Relaxed structures from a DFT study of the reaction O-TaCl4* + H2O → O-TaCl3(OH)* + HCl (co-reactant's ligand exchange; following O-H* + TaCl5 → O-TaCl4* + HCl; the grafted Ta is bonded to one O and one OH of the surface) on amorphous InGaZnO4 with 6.9 OH per nm²

They can include metastable forms and reference structures, such as a clean host or a free molecule. Learned potentials proposed many of the starting structures, and made any amorphous part.

A slab (Cl3Ga12H14In12O56TaZn12), relaxed in r2SCAN+rVV10 with the first 49 atoms held:
110
Lattice="10.829 0 0 0.3179 10.7511 0 0 0 27.5" pbc="T T F"
H 6.159 1.301 6.038
H 9.985 6.903 6
O 6.706 1.677 6.732
H 1.831 8.44 6.737
O 10.09 6.826 6.95
O 8.868 9.608 7.05
H 6.772 5.285 7.134
O 2.513 8.651 7.381
H 3.297 10.146 7.561
Zn 3.717 7.121 7.902
Zn 6.086 3.032 8.03
O 6.423 4.947 7.963
O 2.601 5.678 8.016
In 7.698 0.346 8.124
Zn 0.766 6.134 8.088
Ga 9.493 8.29 8.071
O 3.888 10.652 8.162
O 5.386 7.717 8.442
O 4.489 2.702 9.114
O 0.259 7.92 9.051
O 1.716 3.176 9.243
Zn 1.709 9.127 9.236
Ga 4.83 9.322 9.173
O 7.258 2.042 9.269
In 2.622 1.39 9.402
H 9.552 5.044 9.396
O 10.501 5.272 9.447
O 6.345 10.305 9.376
O 8.415 7.617 9.45
In 3.377 4.463 9.578
In 6.727 6.307 9.645
O 9.246 10.389 9.787
O 0.994 0.127 9.881
O 3.435 8.629 10.243
In 5.629 1.426 10.6
O 8.09 4.944 10.619
O 4.987 5.459 10.582
Ga 10.218 0.599 10.681
O 9.913 2.411 10.734
Zn 8.079 2.971 10.749
In 10.23 7.105 10.838
In 7.68 9.351 10.783
In 0.573 3.853 10.89
O 3.678 0.929 11.12
O 2.184 5.177 11.183
Zn 4.381 7.154 11.381
O 6.287 7.765 11.385
O 6.467 2.804 11.964
Zn 2.419 8.977 11.968
O 0.558 8.513 11.877
O 6.599 0.081 11.981
O 1.532 2.353 12.121
O 10.399 5.543 12.21
Zn 5.671 4.565 12.276
Ga 8.675 4.99 12.43
O 9.956 0.35 12.52
O 8.753 8.326 12.451
Ga 2.894 1.186 12.868
O 3.297 7.309 12.899
Ga 7.098 7.543 13.081
Ga 10.268 9.344 13.074
O 8.923 3.329 13.204
O 7.179 5.72 13.222
In 2.301 5.421 13.268
O 3.052 10.101 13.329
In 10.754 2.177 13.463
In 6.501 1.24 13.62
O 4.224 4.545 13.584
O 4.436 1.646 13.905
O 5.984 8.526 14.174
Zn 4.052 8.558 14.201
O 1.64 1.349 14.461
O 0.974 4.041 14.547
O 1.253 6.596 14.744
Ga 4.728 3.262 14.765
O 10.755 9.653 14.823
O 6.594 2.941 14.999
Ga 8.39 3.349 14.995
O 7.329 0.035 15.176
H 1.796 7.303 15.172
Zn 1.851 10.324 15.177
O 9.69 2.079 15.418
O 8.382 7.879 15.444
Ga 7.048 9.117 15.545
O 9.123 4.892 15.637
O 2.734 8.666 15.668
Zn 9.174 0.304 15.774
Ga 0.252 5.338 15.751
In 1.583 2.571 16.111
Cl 4.706 6.258 16.235
Zn 10.375 8.433 16.244
O 3.668 3.177 16.302
Ga 8.59 6.402 16.51
H 3.027 8.556 16.588
H 3.751 3.983 16.834
O 10.381 6.693 16.943
O 1.422 0.691 17.007
O 1.013 4.292 17.178
O 6.188 8.846 17.211
H 5.541 9.525 17.446
O 9.934 10.008 17.362
H 0.696 0.465 17.601
O 7.33 6.41 17.811
H 0.693 4.427 18.074
H 9.307 9.902 18.081
Ta 5.704 7.045 18.343
Cl 3.655 8.391 18.667
Cl 4.832 5.151 19.37
O 6.314 7.858 19.935
H 5.765 8.331 20.565

A slab (Cl3Ga12H14In12O56TaZn12), relaxed in r2SCAN+rVV10 with the first 49 atoms held:
110
Lattice="10.829 0 0 0.3179 10.7511 0 0 0 27.5" pbc="T T F"
H 6.159 1.301 6.038
H 9.985 6.903 6
O 6.706 1.677 6.732
H 1.831 8.44 6.737
O 10.09 6.826 6.95
O 8.868 9.608 7.05
H 6.772 5.285 7.134
O 2.513 8.651 7.381
H 3.297 10.146 7.561
Zn 3.717 7.121 7.902
Zn 6.086 3.032 8.03
O 6.423 4.947 7.963
O 2.601 5.678 8.016
In 7.698 0.346 8.124
Zn 0.766 6.134 8.088
Ga 9.493 8.29 8.071
O 3.888 10.652 8.162
O 5.386 7.717 8.442
O 4.489 2.702 9.114
O 0.259 7.92 9.051
O 1.716 3.176 9.243
Zn 1.709 9.127 9.236
Ga 4.83 9.322 9.173
O 7.258 2.042 9.269
In 2.622 1.39 9.402
H 9.552 5.044 9.396
O 10.501 5.272 9.447
O 6.345 10.305 9.376
O 8.415 7.617 9.45
In 3.377 4.463 9.578
In 6.727 6.307 9.645
O 9.246 10.389 9.787
O 0.994 0.127 9.881
O 3.435 8.629 10.243
In 5.629 1.426 10.6
O 8.09 4.944 10.619
O 4.987 5.459 10.582
Ga 10.218 0.599 10.681
O 9.913 2.411 10.734
Zn 8.079 2.971 10.749
In 10.23 7.105 10.838
In 7.68 9.351 10.783
In 0.573 3.853 10.89
O 3.678 0.929 11.12
O 2.184 5.177 11.183
Zn 4.381 7.154 11.381
O 6.287 7.765 11.385
O 6.467 2.804 11.964
Zn 2.419 8.977 11.968
O 0.564 8.501 11.886
O 6.598 0.08 11.983
O 1.532 2.355 12.118
O 10.404 5.534 12.207
Zn 5.677 4.577 12.302
Ga 8.684 4.978 12.433
O 8.764 8.323 12.423
O 9.965 0.34 12.517
Ga 2.88 1.185 12.859
O 3.291 7.306 12.898
Ga 7.12 7.547 13.084
Ga 10.271 9.335 13.079
O 8.909 3.285 13.158
O 7.187 5.717 13.221
In 2.287 5.437 13.273
O 3.041 10.114 13.319
In 10.754 2.163 13.455
In 6.499 1.255 13.606
O 4.428 1.701 13.849
O 4.312 4.708 13.756
O 5.939 8.494 14.141
Zn 4.015 8.58 14.205
O 1.637 1.355 14.468
O 1.012 4.053 14.528
O 1.211 6.625 14.73
Ga 4.731 3.254 14.784
O 10.721 9.661 14.834
O 6.596 2.945 15
Ga 8.392 3.334 14.957
O 7.285 0.054 15.178
H 1.754 7.338 15.156
Zn 1.809 10.344 15.207
H 4.666 6.005 15.304
O 8.346 7.905 15.289
O 9.681 2.074 15.407
O 9.158 4.916 15.427
Ga 6.997 9.131 15.495
O 2.674 8.674 15.635
Ga 0.226 5.351 15.716
Zn 9.138 0.308 15.783
In 1.577 2.593 16.113
O 4.488 6.474 16.141
Zn 10.318 8.427 16.244
O 3.667 3.123 16.298
Ga 8.504 6.38 16.304
H 2.963 8.528 16.555
O 10.246 6.678 16.902
O 1.381 0.714 17.005
H 3.873 3.734 17.031
O 6.06 8.712 17.063
O 0.937 4.301 17.15
O 6.965 6.074 17.177
O 9.858 9.988 17.354
H 0.696 0.498 17.646
H 5.7 9.428 17.599
Ta 5.385 6.769 17.808
H 0.677 4.474 18.059
H 9.268 9.889 18.106
Cl 3.505 8.155 18.529
Cl 4.524 4.825 18.805
Cl 6.468 7.436 19.822

A slab (Cl3Ga12H14In12O56TaZn12), relaxed in r2SCAN+rVV10 with the first 49 atoms held:
110
Lattice="10.829 0 0 0.3179 10.7511 0 0 0 27.5" pbc="T T F"
H 6.159 1.301 6.038
H 9.985 6.903 6
O 6.706 1.677 6.732
H 1.832 8.44 6.737
O 10.09 6.826 6.95
O 8.868 9.608 7.05
H 6.772 5.285 7.134
O 2.513 8.651 7.381
H 3.297 10.146 7.561
Zn 3.717 7.121 7.902
Zn 6.086 3.032 8.03
O 6.423 4.947 7.963
O 2.601 5.678 8.016
In 7.698 0.346 8.124
Zn 0.766 6.134 8.088
Ga 9.493 8.29 8.071
O 3.888 10.652 8.162
O 5.386 7.717 8.442
O 4.489 2.702 9.114
O 0.259 7.92 9.051
O 1.716 3.176 9.243
Zn 1.709 9.127 9.236
Ga 4.83 9.322 9.173
O 7.258 2.042 9.269
In 2.622 1.39 9.402
H 9.552 5.044 9.396
O 10.501 5.272 9.447
O 8.415 7.617 9.45
O 6.345 10.305 9.376
In 3.377 4.463 9.578
In 6.727 6.307 9.645
O 9.246 10.39 9.787
O 0.994 0.127 9.881
O 3.435 8.628 10.243
In 5.629 1.426 10.6
O 8.09 4.944 10.619
O 4.987 5.459 10.582
Ga 10.218 0.599 10.681
O 9.913 2.411 10.734
Zn 8.079 2.971 10.749
In 10.23 7.105 10.838
In 7.68 9.351 10.783
In 0.573 3.853 10.89
O 3.678 0.929 11.12
O 2.184 5.177 11.183
Zn 4.381 7.154 11.381
O 6.286 7.765 11.385
O 6.467 2.804 11.964
Zn 2.419 8.978 11.968
O 0.559 8.511 11.881
O 6.597 0.081 11.978
O 1.532 2.354 12.121
O 10.399 5.541 12.21
Zn 5.67 4.568 12.28
Ga 8.677 4.985 12.43
O 9.957 0.347 12.52
O 8.754 8.324 12.45
Ga 2.894 1.185 12.869
O 3.299 7.311 12.9
Ga 7.102 7.536 13.077
Ga 10.27 9.342 13.08
O 8.919 3.322 13.206
O 7.181 5.713 13.22
In 2.303 5.425 13.27
O 3.052 10.1 13.33
In 10.752 2.172 13.46
In 6.511 1.254 13.609
O 4.235 4.567 13.603
O 4.438 1.651 13.899
O 5.985 8.513 14.169
Zn 4.057 8.562 14.202
O 1.636 1.344 14.461
O 0.97 4.048 14.541
Ga 4.726 3.261 14.765
O 1.272 6.596 14.762
O 10.762 9.649 14.829
O 6.593 2.944 15.004
Ga 8.39 3.35 15
O 7.362 0.047 15.137
H 1.814 7.299 15.197
Zn 1.858 10.316 15.185
O 9.702 2.09 15.427
O 8.379 7.878 15.439
Ga 7.063 9.139 15.512
O 9.117 4.897 15.633
Ga 0.246 5.342 15.75
O 2.763 8.668 15.686
Zn 9.192 0.312 15.788
In 1.56 2.572 16.105
O 3.644 3.202 16.289
Zn 10.361 8.434 16.252
Cl 4.719 6.239 16.425
Ga 8.577 6.403 16.514
H 3.072 8.575 16.603
H 3.708 4.041 16.772
O 10.372 6.69 16.942
O 1.414 0.691 16.999
O 6.163 8.933 17.15
O 0.995 4.288 17.188
H 5.649 9.693 17.45
O 9.905 10 17.369
H 0.728 0.46 17.637
O 7.331 6.406 17.824
H 0.57 4.367 18.047
H 9.271 9.888 18.083
Ta 5.795 7.21 18.417
Cl 3.703 8.464 18.737
O 5.168 5.877 19.573
H 4.394 5.901 20.14
Cl 6.845 8.5 20.071

A slab (Cl3Ga12H14In12O56TaZn12), relaxed in r2SCAN+rVV10 with the first 49 atoms held:
110
Lattice="10.829 0 0 0.3179 10.7511 0 0 0 27.5" pbc="T T F"
H 6.159 1.301 6.038
H 9.985 6.903 6
O 6.706 1.677 6.732
H 1.832 8.44 6.737
O 10.09 6.826 6.95
O 8.868 9.608 7.05
H 6.772 5.285 7.134
O 2.513 8.651 7.381
H 3.297 10.146 7.561
Zn 3.717 7.121 7.902
Zn 6.086 3.032 8.03
O 6.423 4.947 7.963
O 2.601 5.678 8.016
In 7.698 0.346 8.124
Zn 0.766 6.134 8.088
Ga 9.493 8.29 8.071
O 3.888 10.652 8.162
O 5.386 7.717 8.442
O 4.489 2.702 9.114
O 0.259 7.92 9.051
O 1.716 3.176 9.243
Zn 1.709 9.127 9.236
Ga 4.83 9.322 9.173
O 7.258 2.042 9.269
In 2.622 1.39 9.402
H 9.552 5.044 9.396
O 10.501 5.272 9.447
O 8.415 7.617 9.45
O 6.345 10.305 9.376
In 3.377 4.463 9.578
In 6.727 6.307 9.645
O 9.246 10.39 9.787
O 0.994 0.127 9.881
O 3.435 8.628 10.243
In 5.629 1.426 10.6
O 8.09 4.944 10.619
O 4.987 5.459 10.582
Ga 10.218 0.599 10.681
O 9.913 2.411 10.734
Zn 8.079 2.971 10.749
In 10.23 7.105 10.838
In 7.68 9.351 10.783
In 0.573 3.853 10.89
O 3.678 0.929 11.12
O 2.184 5.177 11.183
Zn 4.381 7.154 11.381
O 6.286 7.765 11.385
O 6.467 2.804 11.964
Zn 2.419 8.978 11.968
O 0.559 8.513 11.878
O 6.599 0.081 11.982
O 1.53 2.353 12.121
O 10.399 5.543 12.209
Zn 5.67 4.565 12.276
Ga 8.675 4.991 12.429
O 9.955 0.349 12.52
O 8.753 8.326 12.452
Ga 2.895 1.186 12.868
O 3.298 7.308 12.899
Ga 7.098 7.543 13.079
Ga 10.269 9.343 13.075
O 8.924 3.33 13.205
O 7.179 5.719 13.222
In 2.3 5.422 13.268
O 3.053 10.101 13.328
In 10.753 2.175 13.464
In 6.502 1.239 13.621
O 4.224 4.545 13.583
O 4.436 1.646 13.905
O 5.986 8.524 14.176
Zn 4.053 8.556 14.2
O 1.64 1.348 14.461
O 0.977 4.041 14.549
O 1.246 6.599 14.739
Ga 4.729 3.262 14.764
O 10.756 9.653 14.824
O 6.595 2.941 14.999
Ga 8.39 3.351 14.996
O 7.329 0.035 15.178
H 1.792 7.303 15.168
Zn 1.853 10.325 15.181
O 9.689 2.078 15.418
O 8.387 7.883 15.453
Ga 7.047 9.116 15.547
O 9.123 4.893 15.64
O 2.735 8.665 15.667
Zn 9.174 0.302 15.774
Ga 0.252 5.338 15.752
In 1.587 2.572 16.111
Cl 4.707 6.254 16.231
Zn 10.381 8.433 16.247
O 3.67 3.175 16.301
Ga 8.593 6.403 16.515
H 3.026 8.552 16.588
H 3.756 3.978 16.838
O 10.384 6.693 16.947
O 1.425 0.691 17.008
O 1.014 4.292 17.179
O 6.183 8.843 17.211
H 5.533 9.52 17.445
O 9.948 10.013 17.363
H 0.694 0.464 17.595
O 7.329 6.41 17.814
H 0.695 4.426 18.075
H 9.326 9.908 18.088
Ta 5.7 7.041 18.34
Cl 3.646 8.382 18.661
Cl 4.828 5.144 19.364
O 6.305 7.855 19.934
H 5.756 8.325 20.568
